Relaxed point defects in Ni20Sn3B6 (Fm-3m)

Each is one defect in a periodic cell, named by the atoms that it adds and removes. Nearby atoms may have rearranged, and its site needn't be the most stable one. Unless it was free, the lattice is the bulk crystal's, which may come from another functional.

One interstitial C atom (B6CNi20Sn3), relaxed in r2SCAN with the lattice free:
30
Lattice="5.1881 0.0554 -5.3351 -5.3484 -5.3118 -0.1039 -5.2803 5.2433 -0.1474" pbc="T T T"
B -2.555 0.047 -5.475
Ni -1.921 3.427 -5.515
Ni -3.607 -1.765 -5.41
B 2.31 -0.025 -5.351
B -0.091 2.436 -5.332
Ni -1.388 -1.148 -4.256
Ni 1.076 -1.23 -4.202
Ni -1.302 1.215 -4.239
Ni 1.153 1.219 -4.067
Ni -0.444 -3.342 -3.916
Ni -5.424 -1.836 -3.664
Ni 3.352 -0.005 -3.554
Ni -3.647 0.178 -3.611
B -0.078 -0.043 -3
Sn -2.624 2.723 -2.799
Sn -2.767 -2.646 -2.73
B -5.475 -0.144 -2.606
C -4.892 1.344 -2.604
Ni -5.23 3.247 -2.067
Ni -1.836 -0.117 -1.938
Ni -0.028 1.765 -1.893
Ni -3.506 5.212 -1.947
Ni -6.602 -1.237 -1.355
Ni -6.504 1.176 -1.368
Ni -4.15 -1.167 -1.311
Ni -3.971 1.264 -1.076
B -5.352 -2.341 -0.228
Ni -1.829 1.766 -0.195
Sn -5.309 5.157 -0.199
Ni -3.555 -3.5 -0.146
